Relaxed structures from a DFT study of these cases:
- an O vacancy with added H and F near the interface of amorphous SiO2 on amorphous InGaZnO4 (model 2)
- an O vacancy near the interface of amorphous SiO2 on amorphous InGaZnO4 (model 2)

They can include metastable forms and reference structures, such as a clean host or a free molecule. Learned potentials proposed many of the starting structures, and made any amorphous part.

A periodic cell (FGa20HIn20O149Si35Zn20), relaxed in r2SCAN:
246
Lattice="11 0 0 0 11 0 0 0 26.7144" pbc="T T T"
In 8.404 5.795 0.103
O 3.515 9.049 0.144
In 10.987 9.034 0.063
Zn 9.029 1.165 0.238
O 6.986 1.464 0.152
O 7.252 3.964 0.548
Zn 10.727 3.522 0.62
O 6.721 6.922 0.755
O 6.784 9.495 0.905
Zn 5.897 0.193 0.993
O 9.741 10.546 0.991
Ga 2.544 10.514 1.113
Zn 2.655 7.557 1.234
O 9.719 7.805 1.285
Zn 2.356 2.544 1.734
O 3.955 6.241 1.688
O 4.228 0.044 1.798
O 9.539 2.409 1.792
O 1.436 9.17 1.814
O 1.022 4.069 2.02
O 9.083 5.328 2.105
O 1.624 0.843 2.165
In 8.477 9.232 2.263
Zn 10.697 6.569 2.364
Zn 10.563 0.724 2.451
In 7.893 3.436 2.593
In 5.716 6.661 2.594
O 1.482 6.831 2.94
O 3.539 3.326 2.964
In 2.834 5.24 3.187
O 6.599 1.995 3.359
O 7.466 7.641 3.458
Ga 4.562 10.258 3.467
O 8.935 10.816 3.539
O 6.748 5.066 3.641
Ga 1.627 8.586 3.641
O 3.531 8.75 3.707
In 0.055 3.607 3.797
Ga 8.486 5.984 3.843
O 6.363 10.186 3.757
Zn 4.814 2.39 4.022
Zn 1.913 0.827 4.271
O 0.156 1.636 4.253
Ga 7.357 0.665 4.433
O 9.141 4.068 4.408
O 4.431 6.253 4.417
O 10.061 6.741 4.432
O 3.857 0.622 4.493
O 0.914 10.01 4.62
O 1.537 4.638 5.076
Zn 6.882 8.68 5.116
Zn 10.081 0.089 5.153
Ga 5.725 5.136 5.327
Ga 3.714 7.711 5.457
O 1.789 7.774 5.543
O 4.562 3.639 5.596
O 8.627 1.341 5.651
O 5.026 9.009 5.963
Ga 2.759 3.613 6.131
In 0.243 6.33 6.122
O 6.645 6.727 6.118
O 8.306 9.57 6.099
O 6.17 0.96 6.23
O 2.356 1.794 6.281
In 9.03 3.242 6.416
O 7.037 4.219 6.402
In 4.296 0.071 6.514
Ga 1.085 9.476 6.464
O 10.979 10.966 6.932
O 3.971 6.67 7.034
O 9.549 5.302 7.122
Zn 7.852 0.385 7.29
Zn 6.142 2.684 7.259
Ga 7.732 5.79 7.314
O 2.686 9.877 7.264
Ga 0.884 1.479 7.415
O 10.884 3.016 7.417
O 10.865 8.315 7.442
Zn 5.568 7.741 7.486
Ga 9.046 8.837 7.576
O 2.797 4.109 7.893
O 8.033 2.268 8.132
O 1.062 6.092 8.181
O 8.203 7.395 8.347
Ga 2.963 5.945 8.362
O 4.416 0.61 8.588
Zn 10.994 4.501 8.67
O 8.364 10.121 8.785
Zn 3.33 2.499 8.864
O 5.388 3.059 8.991
O 5.416 8.73 9.048
O 1.66 1.426 9.088
O 7.177 5.243 9.056
Ga 0.654 7.809 9.225
In 3.54 9.703 9.173
O 2.564 7.745 9.558
Ga 8.589 2.693 9.812
O 4.141 5.74 9.82
Ga 8.705 6.165 9.805
Ga 5.638 4.641 9.902
O 0.479 9.56 10.042
Zn 9.82 10.575 10.024
O 9.482 4.378 10.148
O 9.954 1.506 10.162
O 10.327 7.047 10.235
In 7.03 8.951 10.293
In 5.27 1.337 10.422
Ga 0.686 1.991 10.516
O 3.679 2.63 10.848
O 1.04 3.809 10.834
O 7.341 2.141 11.098
Ga 3.682 7.073 11.14
O 3.486 10.576 11.061
O 7.879 7.125 11.163
O 6.085 10.617 11.31
O 8.724 9.738 11.526
Ga 2.737 3.908 11.665
O 5.905 4.732 11.727
In 1.561 10.109 11.734
Zn 10.582 4.676 11.91
O 5.293 7.857 11.86
O 0.899 1.095 12.094
In 9.668 7.942 12.229
O 2.972 5.678 12.253
O 2.699 8.259 12.299
In 7.617 0.388 12.449
Zn 6.907 3.381 12.66
In 6.694 6.404 12.742
In 4.391 9.633 12.765
O 10.786 6.298 12.858
Zn 1.463 7.05 13.21
O 0.297 9.061 13.3
O 2.591 3.405 13.438
O 6.165 1.839 13.489
O 8.083 4.726 13.498
O 10.343 3.453 13.602
O 8.98 0.744 13.849
O 8.183 7.573 13.81
O 2.43 10.509 13.79
In 0.954 2.087 13.889
O 5.619 10.471 14.183
In 3.446 5.073 14.279
O 5.295 6.177 14.366
Si 1.132 9.861 14.479
Si 9.163 4.083 14.553
Si 5.61 0.985 14.76
O 0.157 0.067 15.002
Si 9.515 0.001 15.147
O 2.189 6.504 15.157
O 4.151 1.507 15.253
Si 8.188 8.104 15.336
O 8.943 9.517 15.327
O 8.271 3.03 15.411
O 4.069 8.24 15.496
Si 5.317 7.21 15.644
O 1.631 2.426 15.748
O 9.828 5 15.736
O 1.459 8.922 15.743
O 6.625 8.103 15.782
O 6.593 1.146 16.055
Si 2.583 7.816 16.059
Si 3.155 2.385 16.154
O 3.844 3.965 16.16
O 9.184 0.811 16.5
Si 7.972 1.874 16.494
O 8.921 7.256 16.483
O 5.074 6.191 16.883
Si 9.354 5.82 17.052
Si 4.596 4.749 17.424
O 3.179 1.957 17.704
O 2.728 7.749 17.661
O 8.126 5.105 17.833
O 5.833 3.879 17.909
O 7.944 2.463 17.998
O 10.494 6.072 18.171
H 5.119 8.333 18.289
O 0.789 0.747 18.363
Si 7.339 3.865 18.509
O 3.57 4.959 18.625
Si 1.997 1.787 18.792
Si 3.768 8.233 18.844
O 1.361 3.205 19.236
O 9.875 9.728 19.23
O 3.451 9.687 19.453
Si 10.957 10.934 19.511
Si 10.772 6.406 19.728
F 1.125 7.207 19.775
O 2.796 1.166 20.055
O 7.338 3.943 20.118
Si 3.728 5.556 20.137
O 3.693 7.16 20.052
O 10.126 1.056 20.364
O 9.697 7.391 20.434
O 1.107 10.232 20.428
O 10.975 5.021 20.543
Si 2.668 10.619 20.507
Si 9.319 8.96 20.593
Si 1.222 3.979 20.654
O 5.166 5.215 20.738
O 2.548 4.861 20.984
O 7.731 9.042 20.963
Si 6.441 4.476 21.369
O 7.874 0.53 21.823
Si 9.502 0.54 21.775
O 1.056 2.855 21.802
O 9.911 9.924 21.815
O 3.195 10.545 22.01
O 5.87 3.245 22.247
Si 7.274 10.04 22.193
O 7.281 5.502 22.268
O 5.678 9.945 22.275
O 10.105 1.475 22.938
Si 4.426 10.638 23.028
Si 0.504 2.263 23.19
O 4.909 1.119 23.437
O 9.578 4.997 23.41
O 8.784 7.418 23.364
Si 8.221 5.896 23.528
Si 5.321 2.658 23.63
O 7.867 9.769 23.686
O 1.433 1.24 24.054
O 3.961 3.388 24.192
O 0.448 3.489 24.221
O 0.913 6.014 24.281
Si 8.867 8.683 24.377
O 3.926 9.91 24.368
Si 10.749 4.9 24.496
O 6.478 2.867 24.758
O 3.192 7.362 24.795
O 10.313 9.168 24.831
O 7.534 5.665 24.943
Si 2.035 6.386 25.388
Si 3.996 8.656 25.373
O 5.572 8.296 25.459
Si 1.225 1.28 25.676
Si 3.469 3.545 25.725
O 8.15 8.223 25.786
O 2.742 4.975 25.912
O 10.219 4.909 26.051
O 10.801 1.841 26.204
O 2.394 2.379 26.272
O 1.542 10.815 26.272
Si 6.378 2.931 26.38
O 1.287 7.156 26.596
Si 6.732 8.261 26.551
O 4.772 3.206 26.674

A periodic cell (FGa20HIn20O149Si35Zn20), relaxed in r2SCAN:
246
Lattice="11 0 0 0 11 0 0 0 26.7144" pbc="T T T"
O 6.99 1.453 0.119
In 8.414 5.782 0.087
O 3.528 9.046 0.13
In 10.999 9.03 0.057
Zn 9.034 1.157 0.221
O 7.262 3.951 0.526
Zn 10.734 3.514 0.61
O 6.736 6.912 0.744
O 6.792 9.486 0.893
Zn 5.906 0.186 0.972
O 9.748 10.541 0.98
Ga 2.557 10.509 1.104
Zn 2.667 7.551 1.22
O 9.733 7.802 1.28
Zn 2.364 2.539 1.722
O 3.967 6.236 1.675
O 4.241 0.039 1.786
O 9.543 2.4 1.775
O 1.45 9.164 1.802
O 1.029 4.062 2.009
O 9.092 5.319 2.088
O 1.634 0.838 2.154
In 8.487 9.226 2.253
Zn 10.57 0.72 2.439
Zn 10.708 6.56 2.353
In 7.901 3.429 2.577
In 5.728 6.656 2.583
O 3.552 3.322 2.946
O 1.494 6.825 2.926
In 2.846 5.235 3.175
O 6.609 1.986 3.344
O 7.477 7.633 3.447
Ga 4.574 10.251 3.456
O 8.946 10.81 3.528
O 6.758 5.058 3.627
Ga 1.639 8.579 3.629
O 3.544 8.744 3.694
O 6.376 10.178 3.746
In 0.066 3.603 3.789
Ga 8.497 5.975 3.829
Zn 4.824 2.382 4.008
O 0.166 1.63 4.239
Zn 1.923 0.82 4.26
Ga 7.368 0.659 4.421
O 9.149 4.059 4.394
O 4.442 6.246 4.404
O 10.073 6.729 4.418
O 3.868 0.615 4.481
O 0.925 10.004 4.607
Zn 10.091 0.082 5.142
O 1.55 4.632 5.065
Zn 6.894 8.673 5.106
Ga 5.736 5.129 5.315
Ga 3.725 7.704 5.445
O 1.8 7.767 5.531
O 8.637 1.334 5.639
O 4.572 3.632 5.582
O 5.037 9.002 5.95
Ga 2.77 3.606 6.12
In 0.255 6.324 6.111
O 6.655 6.719 6.105
O 8.318 9.562 6.088
O 6.181 0.953 6.218
O 2.366 1.788 6.267
In 9.04 3.235 6.404
O 7.047 4.211 6.389
In 4.308 0.064 6.503
Ga 1.096 9.47 6.452
O 10.99 10.959 6.92
O 3.982 6.663 7.022
O 9.56 5.295 7.108
Zn 6.153 2.677 7.248
Zn 7.863 0.377 7.279
Ga 7.742 5.782 7.302
O 2.697 9.87 7.252
Ga 0.895 1.472 7.403
O 10.895 3.009 7.404
O 10.877 8.308 7.432
Zn 5.579 7.734 7.474
Ga 9.057 8.829 7.566
O 2.809 4.101 7.881
O 8.043 2.261 8.12
O 1.073 6.085 8.169
O 8.215 7.386 8.335
Ga 2.974 5.938 8.351
O 4.426 0.604 8.576
Zn 0.004 4.494 8.657
O 8.376 10.113 8.774
Zn 3.341 2.494 8.857
O 5.398 3.052 8.98
O 7.189 5.234 9.043
O 5.429 8.729 9.031
O 1.672 1.419 9.076
Ga 0.665 7.802 9.215
In 3.551 9.696 9.161
O 2.575 7.737 9.547
Ga 8.601 2.684 9.801
O 4.154 5.734 9.807
Ga 8.716 6.157 9.792
Ga 5.65 4.635 9.891
O 0.49 9.551 10.036
Zn 9.83 10.566 10.015
O 9.494 4.369 10.134
O 9.965 1.497 10.15
O 10.338 7.038 10.222
In 7.038 8.94 10.284
In 5.283 1.331 10.41
Ga 0.697 1.981 10.506
O 3.692 2.624 10.84
O 1.052 3.798 10.826
O 3.496 10.569 11.049
O 7.352 2.133 11.086
Ga 3.695 7.064 11.129
O 7.891 7.116 11.151
O 6.096 10.611 11.298
O 8.734 9.728 11.516
Ga 2.746 3.898 11.661
O 5.916 4.725 11.715
In 1.574 10.098 11.728
O 5.309 7.854 11.837
Zn 10.592 4.666 11.898
O 0.91 1.084 12.083
O 2.984 5.669 12.244
In 9.681 7.932 12.218
O 2.716 8.25 12.291
In 7.629 0.38 12.438
Zn 6.915 3.373 12.648
In 6.706 6.397 12.731
In 4.409 9.627 12.747
O 10.802 6.288 12.844
Zn 1.475 7.043 13.198
O 0.313 9.043 13.298
O 2.594 3.4 13.435
O 6.176 1.828 13.477
O 8.089 4.719 13.486
O 10.346 3.445 13.588
O 8.994 0.741 13.836
O 8.201 7.562 13.797
O 2.441 10.496 13.783
In 0.954 2.079 13.877
O 5.637 10.458 14.17
In 3.457 5.067 14.273
O 5.292 6.189 14.339
Si 9.168 4.076 14.541
Si 1.143 9.851 14.473
Si 5.622 0.972 14.748
O 0.164 0.054 14.991
Si 9.522 10.995 15.135
O 4.159 1.487 15.235
O 2.204 6.501 15.158
Si 8.205 8.092 15.323
O 8.944 9.514 15.31
O 8.274 3.02 15.395
O 4.084 8.24 15.514
Si 5.328 7.2 15.638
O 1.634 2.392 15.738
O 9.835 4.988 15.723
O 1.473 8.921 15.746
O 6.644 8.077 15.768
O 6.601 1.139 16.045
Si 3.16 2.357 16.137
Si 2.596 7.813 16.054
O 3.836 3.939 16.15
O 9.193 0.806 16.488
Si 7.979 1.869 16.483
O 8.954 7.253 16.467
O 5.065 6.148 16.84
Si 9.364 5.811 17.041
Si 4.594 4.724 17.409
O 3.191 1.927 17.687
O 2.728 7.748 17.667
O 8.112 5.107 17.798
O 5.828 3.855 17.902
O 7.954 2.465 17.986
O 10.502 6.041 18.161
O 0.803 0.722 18.352
F 5.194 8.241 18.381
Si 7.341 3.867 18.489
O 3.577 4.959 18.617
Si 2.008 1.765 18.774
Si 3.7 8.202 18.893
O 1.373 3.181 19.217
O 9.885 9.719 19.222
O 3.453 9.672 19.457
Si 10.965 10.921 19.502
Si 10.876 6.403 19.704
H 1.161 7.084 19.689
O 2.807 1.152 20.044
O 7.333 3.959 20.098
Si 3.717 5.527 20.139
O 3.534 7.132 20.082
O 10.144 1.046 20.358
O 9.803 7.393 20.44
O 1.118 10.207 20.415
O 0.007 5 20.537
Si 2.674 10.614 20.509
Si 1.229 3.938 20.644
Si 9.357 8.937 20.592
O 5.183 5.283 20.716
O 2.579 4.782 20.992
O 7.768 8.999 20.965
Si 6.444 4.507 21.347
O 7.883 0.503 21.796
Si 9.511 0.527 21.765
O 1.056 2.807 21.783
O 9.934 9.918 21.811
O 3.208 10.529 22.006
O 5.849 3.282 22.22
Si 7.293 10.012 22.175
O 7.295 5.515 22.251
O 5.694 9.92 22.254
O 10.097 1.465 22.935
Si 4.453 10.63 23.011
Si 0.503 2.244 23.181
O 4.938 1.119 23.387
O 9.587 4.983 23.397
O 8.815 7.411 23.361
Si 8.238 5.893 23.515
Si 5.324 2.663 23.599
O 7.878 9.757 23.674
O 1.432 1.222 24.045
O 3.957 3.369 24.172
O 0.465 3.482 24.199
O 0.923 6.008 24.265
Si 8.884 8.678 24.369
O 3.961 9.917 24.362
Si 10.761 4.891 24.48
O 6.481 2.87 24.729
O 3.198 7.368 24.775
O 10.326 9.172 24.826
O 7.545 5.662 24.926
Si 2.046 6.384 25.371
O 5.584 8.278 25.449
Si 4.011 8.654 25.36
Si 1.231 1.272 25.666
Si 3.474 3.538 25.706
O 8.164 8.216 25.776
O 2.758 4.974 25.89
O 10.232 4.899 26.035
O 10.806 1.836 26.19
O 2.398 2.376 26.259
O 1.553 10.809 26.265
Si 6.386 2.924 26.353
Si 6.745 8.251 26.54
O 1.3 7.151 26.582
O 4.78 3.198 26.65

A periodic cell (FGa20HIn20O149Si35Zn20), relaxed in r2SCAN:
246
Lattice="11 0 0 0 11 0 0 0 26.7144" pbc="T T T"
O 6.968 1.453 0.1
In 8.384 5.775 0.086
In 10.997 9.038 0.094
Zn 9.009 1.164 0.231
O 3.53 9.069 0.151
O 7.241 3.946 0.524
Zn 10.71 3.527 0.627
O 6.707 6.91 0.754
O 6.795 9.492 0.905
Zn 5.892 0.185 0.965
O 9.734 10.556 0.996
Ga 2.55 10.527 1.127
Zn 2.67 7.572 1.244
O 9.736 7.826 1.326
Zn 2.339 2.556 1.744
O 3.957 6.246 1.694
O 4.237 0.057 1.802
O 9.52 2.408 1.786
O 1.453 9.177 1.828
O 1.004 4.079 2.027
O 9.067 5.33 2.091
O 1.621 0.85 2.177
In 8.48 9.24 2.278
Zn 10.701 6.558 2.369
Zn 10.553 0.736 2.454
In 7.881 3.44 2.585
In 5.716 6.666 2.602
O 1.485 6.835 2.949
O 3.527 3.333 2.971
In 2.834 5.25 3.194
O 6.594 1.997 3.358
O 7.465 7.642 3.464
Ga 4.568 10.265 3.469
O 8.934 10.827 3.546
O 6.744 5.066 3.643
Ga 1.63 8.589 3.65
O 3.537 8.757 3.715
In 0.053 3.616 3.812
Ga 8.484 5.983 3.839
O 6.367 10.187 3.765
Zn 4.81 2.394 4.02
Zn 1.911 0.832 4.276
O 0.152 1.643 4.257
Ga 7.356 0.673 4.436
O 9.133 4.07 4.405
O 4.433 6.258 4.421
O 10.063 6.729 4.431
O 3.858 0.626 4.495
O 0.913 10.014 4.625
O 1.536 4.644 5.085
Zn 6.883 8.681 5.124
Zn 10.08 0.094 5.157
Ga 5.724 5.14 5.333
Ga 3.717 7.717 5.461
O 1.79 7.778 5.55
O 4.561 3.642 5.597
O 8.627 1.348 5.655
O 5.03 9.011 5.974
Ga 2.76 3.616 6.134
In 0.243 6.332 6.126
O 6.646 6.73 6.125
O 8.31 9.57 6.101
O 6.173 0.963 6.231
O 2.353 1.799 6.277
In 9.03 3.249 6.418
O 7.035 4.222 6.409
In 4.301 0.071 6.512
Ga 1.083 9.479 6.467
O 10.976 10.968 6.937
O 3.976 6.668 7.03
O 9.547 5.307 7.127
Zn 7.858 0.388 7.291
Zn 6.145 2.684 7.265
Ga 7.73 5.792 7.322
O 2.686 9.883 7.262
Ga 0.883 1.482 7.411
O 10.884 3.019 7.421
O 10.865 8.315 7.444
Zn 5.567 7.741 7.496
Ga 9.045 8.835 7.58
O 2.801 4.107 7.897
O 8.036 2.27 8.131
O 1.065 6.09 8.181
Ga 2.968 5.946 8.359
O 8.197 7.4 8.358
O 4.421 0.612 8.585
Zn 0.006 4.498 8.681
O 8.367 10.123 8.787
Zn 3.338 2.494 8.86
O 5.397 3.054 9.001
O 1.664 1.423 9.082
O 7.186 5.239 9.066
O 5.412 8.727 9.061
Ga 0.659 7.808 9.223
In 3.536 9.708 9.169
O 2.571 7.742 9.544
Ga 8.592 2.696 9.81
O 4.164 5.747 9.804
Ga 8.711 6.166 9.811
Ga 5.648 4.636 9.912
O 0.498 9.564 10.037
Zn 9.833 10.567 10.014
O 9.952 1.501 10.163
O 9.484 4.378 10.152
O 10.328 7.057 10.233
In 7.037 8.944 10.294
In 5.268 1.328 10.429
Ga 0.685 1.985 10.507
O 3.679 2.627 10.844
O 1.032 3.806 10.819
O 7.349 2.147 11.098
Ga 3.701 7.078 11.12
O 3.497 10.589 11.056
O 7.885 7.119 11.176
O 6.101 10.614 11.317
O 8.739 9.732 11.521
Ga 2.728 3.907 11.647
O 5.904 4.731 11.742
In 1.571 10.11 11.738
Zn 10.572 4.665 11.912
O 5.306 7.851 11.866
O 0.898 1.091 12.086
O 2.978 5.68 12.219
In 9.669 7.94 12.241
O 2.712 8.264 12.271
In 7.65 0.399 12.43
Zn 6.91 3.379 12.669
O 10.784 6.291 12.848
In 6.704 6.401 12.761
In 4.404 9.633 12.75
Zn 1.464 7.051 13.164
O 0.317 9.045 13.315
O 2.575 3.418 13.421
O 6.192 1.812 13.476
O 8.076 4.725 13.525
O 10.33 3.453 13.602
O 8.193 7.565 13.831
O 2.44 10.504 13.787
O 9.002 0.706 13.852
In 0.94 2.089 13.874
In 3.468 5.082 14.234
O 5.577 10.462 14.205
O 5.313 6.175 14.396
Si 1.15 9.856 14.488
Si 9.157 4.071 14.573
Si 5.605 0.982 14.751
O 0.173 0.056 15.015
O 2.188 6.516 15.067
O 4.163 1.578 15.214
Si 9.532 10.976 15.158
O 8.265 2.993 15.398
Si 8.213 8.08 15.364
O 8.98 9.486 15.353
O 4.084 8.224 15.532
O 1.613 2.43 15.726
Si 5.339 7.204 15.682
O 9.822 4.956 15.781
O 6.649 8.096 15.815
O 1.493 8.933 15.765
O 6.588 1.117 16.047
Si 2.585 7.781 16.015
Si 3.142 2.424 16.116
O 3.782 4.025 16.143
O 9.185 0.789 16.504
Si 7.966 1.843 16.487
O 8.947 7.221 16.504
O 5.104 6.204 16.935
Si 9.319 5.773 17.095
Si 4.582 4.755 17.413
O 2.714 7.541 17.599
O 3.182 1.979 17.656
O 5.783 3.792 17.807
O 8.018 5.074 17.781
O 7.931 2.434 17.991
O 10.377 5.977 18.31
O 0.792 0.782 18.41
Si 7.262 3.817 18.466
O 3.609 4.928 18.662
Si 2.051 1.783 18.785
Si 2.587 8.045 19.121
O 1.42 3.184 19.282
O 9.892 9.804 19.306
F 1.037 8.061 19.368
O 3.183 9.508 19.445
Si 10.919 0.051 19.583
Si 10.145 5.992 19.945
O 2.953 1.118 19.961
O 7.171 3.866 20.075
H 8.951 5.239 20.248
Si 3.745 5.488 20.183
O 3.244 7.014 20.153
O 10.026 1.153 20.394
Si 2.658 10.634 20.512
O 0.385 5.2 20.64
O 9.912 7.476 20.579
O 1.063 10.483 20.599
Si 1.377 3.93 20.721
O 5.255 5.483 20.704
Si 9.402 8.997 20.669
O 7.801 9.03 21.02
O 2.831 4.54 21.102
Si 6.399 4.536 21.34
Si 9.458 0.606 21.821
O 1.058 2.787 21.815
O 7.834 0.538 21.89
O 9.919 10.009 21.887
O 3.264 10.503 21.973
O 5.714 3.372 22.223
O 7.346 5.462 22.237
Si 7.308 10.016 22.242
O 5.714 9.886 22.331
O 10.057 1.544 22.987
Si 4.462 10.629 23.023
Si 0.496 2.261 23.221
O 4.922 1.136 23.357
O 9.616 4.989 23.402
O 8.795 7.398 23.383
Si 8.245 5.87 23.521
Si 5.259 2.686 23.597
O 7.895 9.755 23.74
O 1.403 1.216 24.077
O 3.888 3.351 24.198
O 0.503 3.508 24.232
O 0.928 6.036 24.293
Si 8.889 8.653 24.407
O 3.936 9.944 24.381
Si 10.778 4.909 24.502
O 6.429 2.889 24.718
O 3.204 7.382 24.808
O 7.535 5.622 24.919
O 10.335 9.128 24.861
Si 2.048 6.402 25.403
Si 4.008 8.68 25.378
O 5.586 8.317 25.459
Si 1.203 1.275 25.697
Si 3.44 3.54 25.737
O 8.166 8.17 25.808
O 2.747 4.986 25.925
O 10.222 4.916 26.048
O 10.777 1.847 26.205
O 2.365 2.384 26.298
Si 6.359 2.927 26.345
O 1.53 10.816 26.298
O 1.301 7.166 26.615
Si 6.739 8.254 26.558
O 4.756 3.196 26.665

A periodic cell (FGa20HIn20O149Si35Zn20), relaxed in r2SCAN:
246
Lattice="11 0 0 0 11 0 0 0 26.7144" pbc="T T T"
O 6.964 1.447 0.085
In 8.404 5.773 0.111
In -0.001 9.017 0.085
O 3.53 9.067 0.128
Zn 9.001 1.147 0.229
O 7.235 3.939 0.531
Zn 10.711 3.505 0.632
O 6.725 6.911 0.763
Zn 5.886 0.18 0.95
O 6.793 9.489 0.901
O 9.735 10.536 0.989
Ga 2.548 10.516 1.117
Zn 2.681 7.568 1.238
O 9.731 7.8 1.314
O 3.964 6.242 1.693
O 4.234 0.046 1.795
O 9.514 2.39 1.784
Zn 2.336 2.543 1.752
O 1.457 9.163 1.821
O 1.002 4.067 2.032
O 9.075 5.313 2.106
O 1.618 0.835 2.174
In 8.48 9.227 2.272
Zn 10.705 6.549 2.374
Zn 10.551 0.724 2.451
In 7.88 3.43 2.586
In 5.722 6.659 2.603
O 3.527 3.325 2.973
O 1.489 6.828 2.95
In 2.838 5.244 3.191
O 6.593 1.989 3.358
O 7.471 7.634 3.468
Ga 4.569 10.261 3.465
O 8.936 10.815 3.542
O 6.746 5.06 3.648
Ga 1.633 8.582 3.647
O 3.538 8.753 3.712
In 0.055 3.611 3.82
Ga 8.487 5.972 3.848
O 6.367 10.179 3.766
Zn 4.812 2.39 4.024
Zn 1.91 0.823 4.274
O 0.153 1.635 4.255
Ga 7.357 0.664 4.433
O 9.133 4.061 4.411
O 4.435 6.253 4.42
O 10.066 6.721 4.433
O 3.857 0.621 4.492
O 0.912 10.007 4.621
O 1.538 4.64 5.088
Zn 6.883 8.675 5.124
Zn 10.079 0.089 5.156
Ga 5.724 5.138 5.337
Ga 3.718 7.713 5.459
O 4.562 3.638 5.599
O 1.792 7.774 5.551
O 8.626 1.341 5.653
O 5.029 9.009 5.974
Ga 2.761 3.613 6.136
In 0.245 6.329 6.13
O 6.646 6.728 6.129
O 8.31 9.566 6.101
O 6.171 0.961 6.233
O 2.354 1.796 6.279
In 9.027 3.244 6.421
O 7.033 4.22 6.414
In 4.3 0.07 6.511
Ga 1.083 9.476 6.465
O 10.977 10.966 6.935
O 3.977 6.663 7.028
O 9.547 5.305 7.13
Zn 7.854 0.384 7.29
Zn 6.142 2.682 7.269
Ga 7.73 5.789 7.328
O 2.684 9.884 7.261
Ga 0.884 1.479 7.413
O 10.883 3.016 7.423
O 10.864 8.314 7.445
Zn 5.564 7.741 7.498
Ga 9.044 8.832 7.581
O 2.8 4.106 7.899
O 8.036 2.268 8.131
O 1.065 6.09 8.185
Ga 2.969 5.945 8.358
O 8.194 7.399 8.362
O 4.416 0.619 8.584
Zn 0.006 4.497 8.682
O 8.366 10.122 8.786
Zn 3.335 2.495 8.864
O 5.397 3.058 9.006
O 1.66 1.425 9.087
O 7.188 5.237 9.073
O 5.41 8.736 9.058
Ga 0.659 7.812 9.225
In 3.531 9.715 9.169
O 2.571 7.746 9.539
Ga 8.593 2.702 9.808
O 4.169 5.755 9.8
Ga 8.71 6.17 9.818
Ga 5.648 4.64 9.92
O 0.503 9.572 10.034
Zn 9.835 10.568 10.008
O 9.947 1.502 10.171
O 9.486 4.382 10.155
O 10.325 7.067 10.235
In 7.031 8.944 10.298
In 5.264 1.333 10.43
Ga 0.681 1.989 10.511
O 3.677 2.636 10.848
O 1.028 3.811 10.819
O 7.348 2.16 11.095
Ga 3.701 7.087 11.114
O 3.495 10.603 11.054
O 7.883 7.121 11.184
O 6.103 10.622 11.315
O 8.738 9.736 11.518
Ga 2.723 3.914 11.649
In 1.569 10.122 11.74
O 5.9 4.741 11.752
Zn 10.572 4.67 11.917
O 5.306 7.863 11.858
O 0.898 1.102 12.094
O 2.974 5.691 12.209
In 9.661 7.947 12.248
O 2.712 8.275 12.263
In 7.661 0.411 12.416
Zn 6.912 3.388 12.671
In 4.402 9.645 12.746
O 10.778 6.298 12.849
In 6.695 6.413 12.773
Zn 1.456 7.07 13.157
O 0.314 9.055 13.313
O 2.561 3.44 13.425
O 6.212 1.81 13.469
O 8.064 4.733 13.547
O 10.323 3.464 13.613
O 8.186 7.57 13.844
O 2.438 10.506 13.791
O 8.992 0.704 13.86
In 0.936 2.101 13.884
In 3.458 5.11 14.228
O 5.561 10.469 14.208
O 5.288 6.226 14.4
Si 1.144 9.865 14.491
Si 9.154 4.08 14.588
Si 5.612 0.991 14.744
O 0.17 0.072 15.01
O 2.168 6.537 15.05
O 4.177 1.62 15.183
Si 9.53 10.977 15.164
O 8.276 2.999 15.422
Si 8.196 8.092 15.375
O 8.997 9.48 15.365
O 4.049 8.247 15.589
O 1.623 2.438 15.733
Si 5.317 7.243 15.698
O 9.822 4.976 15.79
O 6.628 8.14 15.81
O 1.463 8.943 15.774
O 6.59 1.117 16.044
Si 2.545 7.782 16.035
Si 3.158 2.452 16.099
O 3.773 4.063 16.135
O 9.184 0.785 16.512
Si 7.965 1.841 16.499
O 8.898 7.221 16.53
O 5.109 6.234 16.947
Si 9.314 5.781 17.108
Si 4.601 4.772 17.401
O 3.235 1.999 17.635
O 2.608 7.49 17.612
O 5.817 3.802 17.718
O 8.059 5.051 17.83
O 7.926 2.415 18.009
O 10.408 6.027 18.3
O 0.846 0.796 18.381
Si 7.253 3.802 18.474
O 3.666 4.918 18.68
Si 2.114 1.783 18.765
Si 2.479 8.037 19.138
O 1.475 3.174 19.282
O 9.962 9.816 19.275
H 1.058 8.142 19.404
O 3.206 9.471 19.413
Si 10.976 0.074 19.556
O 3.014 1.099 19.928
Si 10.31 6.067 19.927
O 7.048 3.814 20.068
Si 3.764 5.506 20.194
O 3.165 6.992 20.158
F 9.015 5.29 20.344
O 10.074 1.17 20.366
Si 2.715 10.611 20.473
O 0.506 5.229 20.595
O 10.126 7.545 20.557
O 1.113 10.484 20.566
Si 1.449 3.917 20.719
O 5.264 5.553 20.741
Si 9.492 9.026 20.654
O 7.893 8.998 21
O 2.901 4.504 21.114
Si 6.358 4.528 21.354
O 7.87 0.519 21.836
Si 9.492 0.626 21.79
O 1.077 2.8 21.817
O 9.985 10.04 21.867
O 3.319 10.486 21.935
O 5.644 3.363 22.215
Si 7.361 9.996 22.207
O 7.297 5.401 22.306
O 5.768 9.86 22.297
O 10.062 1.57 22.962
Si 4.51 10.598 22.994
Si 0.506 2.267 23.22
O 4.967 1.099 23.358
O 9.614 4.968 23.418
O 8.779 7.37 23.373
Si 8.235 5.839 23.541
Si 5.245 2.663 23.595
O 7.95 9.753 23.706
O 1.395 1.205 24.073
O 3.86 3.291 24.204
O 0.517 3.504 24.241
O 0.925 6.029 24.295
O 3.963 9.904 24.339
Si 8.902 8.627 24.393
Si 10.78 4.899 24.513
O 6.415 2.9 24.711
O 3.209 7.359 24.803
O 10.36 9.072 24.845
O 7.552 5.619 24.957
Si 2.051 6.386 25.402
Si 4.016 8.66 25.362
O 5.591 8.29 25.459
Si 1.193 1.261 25.694
Si 3.43 3.515 25.741
O 8.168 8.185 25.799
O 2.747 4.966 25.92
O 10.235 4.904 26.062
O 10.766 1.832 26.198
O 2.352 2.365 26.309
Si 6.355 2.926 26.341
O 1.521 10.801 26.291
O 1.31 7.149 26.617
Si 6.745 8.248 26.556
O 4.75 3.182 26.667
